Relaxed surfaces of CYLu2 (Immm)

Miller indices refer to the conventional cell with roughly a = 3.5 Å, b = 10.5 Å, c = 5.0 Å. A slab's termination, or an adsorbate's site, needn't be the most stable one. Unless it was free, the lattice is the bulk crystal's, which may come from another functional.

A (121) slab (10 C, 20 Lu and 10 Y atoms), relaxed in r2SCAN+D4:
40
Lattice="6.1221 0 0 -2.1119 12.211 0 0 0 27.9756" pbc="T T F"
Lu -0.848 7.265 8.317
Lu 0.1 0.929 8.442
Y 2.39 9.108 8.743
Y 3.111 2.554 8.923
C 2.042 0.494 9.519
Lu -0.88 10.43 9.797
Lu -0.071 4.087 9.866
C 4.148 8.209 9.995
C 5.076 1.985 10.174
Lu 3.084 6.063 10.545
Lu 1.897 12.09 10.752
Y 0.152 7.593 11.312
Y 1.068 1.327 11.545
Lu 3.161 8.976 12.116
Lu 4.128 2.78 12.286
C 2.191 6.843 12.577
C 3.156 0.67 12.847
Lu 1.147 4.71 13.143
Lu 0.011 10.751 13.36
Y 4.232 6.179 13.855
Y 3.059 12.179 14.122
Lu 1.158 7.607 14.617
Lu 2.134 1.436 14.833
C 0.125 5.477 15.129
C -1.021 11.515 15.4
Lu 5.275 3.366 15.691
Lu 4.13 9.382 15.861
Y 2.213 4.82 16.432
Y 1.017 10.764 16.665
Lu -0.728 6.267 17.225
Lu 0.197 0.084 17.432
C 4.327 4.161 17.803
C 3.143 10.149 17.982
Lu 3.352 2.06 18.111
Lu 2.049 7.927 18.18
C 1.239 5.652 18.458
Y 0.17 3.593 19.054
Y -1.221 9.249 19.234
Lu 3.181 5.218 19.535
Lu 2.017 11.093 19.66

A (010) slab (2 C, 4 Lu and 2 Y atoms), relaxed in r2SCAN+D4:
8
Lattice="3.5036 0 0 0 5.0204 0 0 0 23.9509" pbc="T T F"
Lu 1.752 0 7.731
C 0 0 9.231
Y 0 2.51 9.317
Lu 1.752 0 10.954
Lu 0 2.51 12.997
Y 1.752 0 14.634
C 1.752 2.51 14.72
Lu 0 2.51 16.22

A (051) slab (12 C, 24 Lu and 12 Y atoms), relaxed in r2SCAN+D4 with the first 18 atoms held:
48
Lattice="3.5036 0 0 0 27.3167 0 0 0 27.1812" pbc="T T F"
C 1.752 9.409 11.61
C 0 23.067 11.61
Lu 1.752 1.007 12.091
Lu 0 14.666 12.091
Y 1.752 11.715 12.6
Y 0 25.374 12.6
Lu 0 8.765 13.11
Lu 1.752 22.423 13.11
C 0 0.364 13.591
C 1.752 14.022 13.591
Lu 1.752 5.621 14.071
Lu 0 19.279 14.071
Y 0 2.67 14.581
Y 1.752 16.329 14.581
Lu 0 13.378 15.09
Lu 1.752 27.037 15.09
C 0 4.977 15.571
C 1.752 18.635 15.571
Y 1.752 3.122 7.785
Lu 0 6.052 8.22
Lu 1.752 19.128 8.268
Y 0 16.197 8.662
Lu 0 0.566 9.303
C 1.752 5.051 9.305
Lu 1.752 13.091 9.372
C 0 18.462 9.631
C 1.752 1.921 9.908
Lu 0 9.866 10.056
Lu 1.752 23.705 10.173
Lu 0 3.708 10.553
Y 0 20.734 10.71
Y 1.752 6.937 10.877
Lu 1.752 17.767 11.179
Lu 0 23.935 16.002
Y 0 7.449 16.304
Y 1.752 20.969 16.471
Lu 1.752 10.678 16.628
Lu 0 17.997 17.008
Lu 1.752 4.52 17.125
C 0 12.465 17.273
C 1.752 23.24 17.55
Lu 0 1.295 17.809
C 0 9.335 17.876
Lu 1.752 13.82 17.878
Y 1.752 25.506 18.519
Lu 0 22.574 18.913
Lu 1.752 8.334 18.962
Y 0 11.264 19.397

A (001) slab (6 C, 12 Lu and 6 Y atoms), relaxed in r2SCAN+D4:
24
Lattice="3.5036 0 0 0 10.7745 0 0 0 27.851" pbc="T T F"
Lu 0 3.801 7.671
Lu 0 6.974 7.671
Y 0 0 7.751
C 1.752 5.387 7.806
C 0 0 10.098
Lu 1.752 1.645 10.114
Lu 1.752 9.129 10.114
Y 1.752 5.387 10.226
Y 0 0 12.629
Lu 0 3.755 12.693
C 1.752 5.387 12.715
Lu 0 7.02 12.693
C 0 0 15.136
Lu 1.752 1.633 15.158
Y 1.752 5.387 15.223
Lu 1.752 9.142 15.158
Y 0 0 17.626
Lu 0 3.742 17.738
Lu 0 7.033 17.738
C 1.752 5.387 17.753
C 0 0 20.045
Y 1.752 5.387 20.1
Lu 1.752 1.586 20.181
Lu 1.752 9.188 20.181

A (051) slab (12 C, 24 Lu and 12 Y atoms), relaxed in r2SCAN+D4:
48
Lattice="3.5036 0 0 0 27.3167 0 0 0 32.1604" pbc="T T F"
Lu 1.752 5.729 8.316
Y 0 2.795 8.538
Lu 1.752 9.365 9.456
C 0 4.83 9.584
Y 0 6.955 10.9
C 0 9.433 10.979
Lu 1.752 4.049 11.089
Y 0 11.887 11.231
Lu 0 1.03 11.8
Lu 1.752 14.887 11.811
Lu 1.752 9.251 12.691
C 0 13.778 12.859
C 1.752 0.633 13.287
Lu 1.752 18.271 13.271
Lu 1.752 12.621 14.088
Lu 0 5.919 14.205
Y 1.752 2.794 14.399
Y 0 15.626 14.597
Lu 0 26.997 14.606
C 0 18.213 14.798
Y 0 20.634 15.243
Lu 1.752 23.641 15.192
C 1.752 5.049 15.627
Lu 0 9.916 15.7
Lu 1.752 17.949 16.462
C 0 22.815 16.535
Y 1.752 7.231 16.919
Lu 0 4.224 16.97
C 1.752 9.652 17.364
Lu 1.752 0.868 17.556
Y 1.752 12.239 17.565
Y 0 25.07 17.764
Lu 1.752 21.944 17.957
Lu 0 15.244 18.074
Lu 0 9.594 18.891
C 0 27.231 18.875
C 1.752 14.087 19.303
Lu 0 18.614 19.47
Lu 0 12.978 20.35
Lu 1.752 26.834 20.362
Y 1.752 15.978 20.931
Lu 0 23.816 21.074
C 1.752 18.432 21.182
Y 1.752 20.909 21.261
C 1.752 23.034 22.578
Lu 0 18.5 22.706
Y 1.752 25.069 23.625
Lu 0 22.135 23.846

A (051) slab (18 C, 36 Lu and 18 Y atoms), relaxed in r2SCAN+D4:
72
Lattice="3.5036 0 0 0 27.3167 0 0 0 38.101" pbc="T T F"
Lu 1.752 5.844 8.01
Y 0 2.868 8.143
C 0 4.896 9.215
Lu 1.752 9.609 9.594
Y 0 6.987 10.607
Lu 1.752 4.029 10.706
C 0 9.47 11.116
Lu 0 0.927 11.509
Y 0 11.842 11.769
Lu 1.752 14.93 11.978
Lu 1.752 9.009 12.761
C 1.752 0.444 12.981
C 0 13.897 13.111
Lu 0 5.582 13.645
Lu 1.752 18.654 13.718
Y 1.752 2.615 14.055
Lu 0 26.876 14.366
Lu 1.752 13.002 14.559
Y 0 15.939 14.607
C 1.752 4.891 15.092
C 0 18.366 15.22
Lu 1.752 23.578 15.394
Lu 0 10.113 15.686
Y 0 20.675 16.019
Y 1.752 7.179 16.116
Lu 0 4.21 16.57
Lu 1.752 17.803 16.847
C 0 23.042 16.886
C 1.752 9.455 17.157
Lu 1.752 1.024 17.374
Lu 0 14.665 17.761
Y 0 25.39 17.8
Y 1.752 11.739 18.183
Lu 1.752 22.383 18.427
Lu 0 8.765 18.629
C 0 0.365 18.869
C 1.752 14.02 19.232
Lu 1.752 5.62 19.472
Lu 0 19.319 19.674
Y 0 2.646 19.918
Y 1.752 16.312 20.301
Lu 1.752 27.038 20.34
Lu 0 13.361 20.727
C 0 4.93 20.944
C 1.752 18.661 21.215
Lu 0 23.9 21.254
Lu 1.752 10.175 21.531
Y 0 7.207 21.985
Y 1.752 21.027 22.082
Lu 1.752 4.273 22.415
Lu 0 18.125 22.707
C 1.752 23.336 22.881
C 0 9.494 23.009
Lu 0 1.384 23.541
Y 1.752 25.763 23.494
Lu 1.752 14.826 23.736
Y 0 11.77 24.046
Lu 0 23.049 24.383
Lu 1.752 8.803 24.455
C 1.752 0.489 24.99
C 0 13.941 25.12
Lu 0 5.377 25.339
Lu 0 26.772 26.122
Y 1.752 2.543 26.332
Lu 1.752 13.458 26.592
C 1.752 4.916 26.984
Lu 0 10.357 27.396
Y 1.752 7.399 27.493
Lu 0 4.777 28.507
C 1.752 9.49 28.886
Y 1.752 11.517 29.959
Lu 0 8.541 30.092

A (170) slab (16 C, 32 Lu and 16 Y atoms), relaxed in r2SCAN+D4:
64
Lattice="5.0204 0 0 0 26.7875 0 0 0 29.5617" pbc="T T F"
Lu 0 24.798 7.859
Y 2.51 0.254 8.53
C 0 0.141 8.708
Lu 0 21.513 9.183
Lu 0 2.284 9.483
C 0 23.696 9.884
Y 2.51 23.751 9.936
Lu 0 18.253 10.523
Lu 2.51 4.696 10.569
Lu 0 25.976 10.832
Y 0 7.054 11.136
C 2.51 6.975 11.328
C 0 20.454 11.25
Y 2.51 20.496 11.351
Lu 0 14.957 11.837
Lu 2.51 1.541 11.969
Lu 2.51 9.129 12.081
Lu 0 22.735 12.169
C 0 17.173 12.551
Y 2.51 17.194 12.626
Y 0 3.817 12.674
C 2.51 3.814 12.7
Lu 0 11.548 13.223
Lu 2.51 25.132 13.416
Lu 2.51 6.081 13.469
Lu 0 19.465 13.505
C 0 13.896 13.872
Y 2.51 13.89 13.916
Y 0 0.644 14.213
C 2.51 0.602 14.192
Lu 0 8.412 14.622
Lu 0 16.172 14.801
Lu 2.51 21.928 14.755
Lu 2.51 2.901 14.935
Y 2.51 10.67 15.345
C 0 10.711 15.366
Y 0 24.21 15.641
C 2.51 24.204 15.685
Lu 0 5.232 16.089
Lu 0 12.968 16.141
Lu 2.51 18.635 16.051
Lu 2.51 26.552 16.335
C 0 7.499 16.857
Y 2.51 7.496 16.884
Y 0 20.906 16.93
C 2.51 20.927 17.006
Lu 2.51 15.365 17.388
Lu 0 2.184 17.476
Lu 0 9.772 17.589
Lu 2.51 23.143 17.72
C 0 4.338 18.229
Y 0 17.604 18.205
C 2.51 17.646 18.306
Y 2.51 4.259 18.421
Lu 2.51 12.124 18.726
Lu 0 6.617 18.989
Lu 2.51 19.847 19.033
Y 0 14.349 19.621
C 2.51 14.404 19.674
Lu 2.51 9.029 20.075
Lu 2.51 16.587 20.373
C 2.51 11.172 20.851
Y 0 11.059 21.028
Lu 2.51 13.303 21.699

A (011) slab (6 C, 12 Lu and 6 Y atoms), relaxed in r2SCAN+D4:
24
Lattice="3.5036 0 0 0 11.8867 0 0 0 28.952" pbc="T T F"
Y 0 0.942 7.836
Lu 1.752 3.485 9.18
Lu 0 9.473 9.274
C 0 2.052 9.891
C 1.752 8.14 10.064
Lu 0 6.574 10.522
Lu 1.752 0.552 10.635
Y 0 3.184 12.145
Y 1.752 9.099 12.277
Lu 1.752 5.716 13.723
Lu 0 11.654 13.83
C 0 4.243 14.42
C 1.752 10.184 14.533
Lu 1.752 2.773 15.123
Lu 0 8.711 15.232
Y 0 5.327 16.677
Y 1.752 11.244 16.808
Lu 0 1.989 18.317
Lu 1.752 7.852 18.433
C 0 6.286 18.891
C 1.752 0.489 19.062
Lu 1.752 4.953 19.68
Lu 0 10.943 19.773
Y 1.752 1.6 21.117

A (021) slab (6 C, 12 Lu and 6 Y atoms), relaxed in r2SCAN+D4:
24
Lattice="3.5036 0 0 0 14.7278 0 0 0 28.1548" pbc="T T F"
Y 0 1.766 7.829
Lu 1.752 4.558 8.607
C 0 3.346 9.533
Lu 0 13.652 10.331
Lu 1.752 2.029 10.643
Y 0 4.893 11.479
C 1.752 12.631 11.484
Lu 1.752 7.839 11.843
Lu 0 11.255 12.366
C 0 6.815 13.044
Y 1.752 14.134 13.378
Lu 0 2.323 13.867
Lu 1.752 5.716 14.29
Y 0 8.633 14.779
C 1.752 1.223 15.113
Lu 1.752 11.512 15.791
Lu 0 0.2 16.314
Y 1.752 3.146 16.677
C 0 10.135 16.672
Lu 0 6.009 17.514
Lu 1.752 9.114 17.826
C 1.752 4.693 18.624
Lu 0 3.481 19.55
Y 1.752 6.273 20.328

A (071) slab (14 C, 28 Lu and 14 Y atoms), relaxed in r2SCAN+D4 with the first 36 atoms held:
56
Lattice="3.5036 0 0 0 36.7575 0 0 0 30.1931" pbc="T T F"
Lu 0 1.299 12.065
Lu 1.752 19.678 12.065
Lu 1.752 9.121 12.242
C 0 14.4 12.153
C 1.752 32.778 12.153
Y 0 16.8 12.889
Y 1.752 35.178 12.889
Lu 0 6.099 13.536
Lu 1.752 24.478 13.536
C 1.752 0.821 13.625
C 0 19.2 13.625
Lu 1.752 13.921 13.713
Lu 0 32.3 13.713
Y 1.752 3.221 14.361
Y 0 21.599 14.361
Lu 0 10.899 15.008
Lu 1.752 29.278 15.008
C 1.752 5.621 15.097
C 0 23.999 15.097
Lu 0 0.342 15.185
Lu 1.752 18.721 15.185
Y 1.752 8.021 15.832
Y 0 26.399 15.832
Lu 0 15.699 16.48
Lu 1.752 34.078 16.48
C 1.752 10.421 16.568
C 0 28.799 16.568
Lu 0 5.142 16.657
Lu 1.752 23.521 16.657
Y 1.752 12.821 17.304
Y 0 31.199 17.304
C 1.752 15.22 18.04
Lu 0 20.499 17.951
C 0 33.599 18.04
Lu 0 9.942 18.128
Lu 1.752 28.321 18.128
Lu 1.752 5.347 7.807
Y 0 2.538 8.632
Lu 1.752 9.979 9.149
C 0 4.813 9.218
Y 0 7.177 10.058
C 0 9.626 10.602
Lu 1.752 14.843 10.668
Lu 0 33.184 10.715
Lu 1.752 4.273 10.861
Y 0 11.984 11.418
Y 1.752 17.637 18.775
Lu 0 25.347 19.332
Lu 0 14.777 19.525
Lu 1.752 33.193 19.478
C 1.752 19.993 19.591
Y 1.752 22.444 20.134
Lu 0 19.641 21.045
C 1.752 24.808 20.975
Y 1.752 27.082 21.561
Lu 0 24.273 22.385

A (031) slab (8 C, 16 Lu and 8 Y atoms), relaxed in r2SCAN+D4:
32
Lattice="3.5036 0 0 0 18.5184 0 0 0 29.9051" pbc="T T F"
Y 0 2.194 7.862
Lu 1.752 5.119 8.182
C 0 4.024 9.256
Lu 1.752 2.939 10.597
Lu 1.752 8.731 10.638
Lu 0 18.355 10.82
Y 0 5.869 10.916
C 0 8.091 12.003
C 1.752 17.625 12.175
Y 0 10.147 13.339
Lu 0 16.475 13.333
Lu 1.752 13.129 13.412
Lu 1.752 7.186 13.475
Y 1.752 0.957 13.718
Lu 0 3.91 13.812
C 0 12.236 14.704
C 1.752 3.006 15.203
Lu 1.752 11.332 16.096
Y 0 14.284 16.19
Lu 0 8.054 16.432
Lu 0 2.112 16.495
Y 1.752 5.094 16.569
Lu 1.752 17.284 16.574
C 0 16.134 17.733
C 1.752 7.15 17.904
Y 1.752 9.373 18.99
Lu 1.752 15.405 19.088
Lu 0 6.512 19.269
Lu 0 12.302 19.31
C 1.752 11.217 20.651
Lu 0 10.121 21.724
Y 1.752 13.046 22.045

A (013) slab (14 C, 28 Lu and 14 Y atoms), relaxed in r2SCAN+D4:
56
Lattice="3.5036 0 0 0 32.7111 0 0 0 28.5291" pbc="T T F"
Y 0 0.088 7.787
Lu 0 29.224 8.323
C 1.752 27.687 8.721
Lu 0 26.112 8.819
Y 0 22.435 9.502
Lu 1.752 2.231 9.725
Lu 0 18.734 9.986
C 0 0.666 10.059
Lu 0 15.603 10.424
C 1.752 17.19 10.363
Lu 1.752 31.74 10.414
Y 0 11.867 10.985
Y 1.752 28.095 11.106
Lu 0 8.081 11.451
Lu 1.752 24.423 11.567
Lu 0 4.929 11.842
C 1.752 6.573 11.84
C 0 22.796 11.82
Lu 1.752 21.186 12.102
Y 0 1.202 12.512
Y 1.752 17.539 12.757
Lu 1.752 13.827 13.1
C 0 12.196 13.307
Lu 0 30.111 13.289
Lu 1.752 10.565 13.546
C 1.752 28.494 13.557
Lu 0 26.885 13.824
Y 1.752 6.867 14.238
Y 0 23.223 14.303
Lu 1.752 3.205 14.719
C 0 1.596 14.985
Lu 0 19.525 14.993
C 1.752 17.893 15.231
Lu 1.752 32.69 15.253
Lu 0 16.263 15.439
Y 0 12.551 15.781
Y 1.752 28.887 16.03
Lu 0 8.904 16.438
C 1.752 7.294 16.72
C 0 23.516 16.7
Lu 1.752 25.16 16.7
Lu 0 5.667 16.974
Lu 1.752 22.008 17.089
Y 0 1.995 17.436
Y 1.752 18.223 17.553
Lu 1.752 14.487 18.114
Lu 0 31.062 18.129
C 0 12.9 18.175
C 1.752 29.424 18.484
Lu 1.752 11.356 18.553
Lu 0 27.859 18.817
Y 1.752 7.656 19.038
Lu 1.752 3.979 19.723
C 0 2.403 19.821
Lu 1.752 0.866 20.219
Y 1.752 30.002 20.755

A (150) slab (12 C, 24 Lu and 12 Y atoms), relaxed in r2SCAN+D4:
48
Lattice="5.0204 0 0 0 20.5662 0 0 0 27.2574" pbc="T T F"
Lu 2.51 17.155 7.767
Y 0 19.466 8.163
C 2.51 19.377 8.348
Lu 2.51 1.038 8.844
Lu 2.51 14.032 9.495
Lu 0 3.612 9.592
Y 2.51 6.03 9.855
C 2.51 16.307 9.902
Y 0 16.358 9.95
C 0 5.979 10.05
Lu 0 8.218 10.514
Lu 2.51 18.695 10.571
Lu 2.51 10.829 11.315
Lu 0 0.656 11.387
C 2.51 13.247 11.659
Y 0 13.262 11.723
C 0 3.015 11.818
Y 2.51 3.012 11.793
Lu 0 5.37 12.285
Lu 2.51 15.627 12.282
Lu 2.51 7.887 13.104
Lu 0 18.226 13.225
Y 0 10.226 13.528
C 2.51 10.272 13.543
C 0 0.01 13.709
Y 2.51 0.056 13.724
Lu 2.51 12.622 14.026
Lu 0 2.396 14.148
Lu 2.51 4.912 14.967
Lu 0 15.221 14.97
C 2.51 7.268 15.434
Y 0 7.271 15.458
Y 2.51 17.587 15.529
C 0 17.601 15.592
Lu 2.51 9.626 15.864
Lu 0 20.02 15.937
Lu 2.51 2.064 16.738
Lu 0 12.154 16.68
C 2.51 4.303 17.201
C 0 14.542 17.35
Y 2.51 14.49 17.302
Y 0 4.252 17.397
Lu 2.51 6.67 17.66
Lu 0 16.816 17.757
Lu 0 9.244 18.407
C 0 11.472 18.904
Y 2.51 11.383 19.089
Lu 0 13.693 19.485
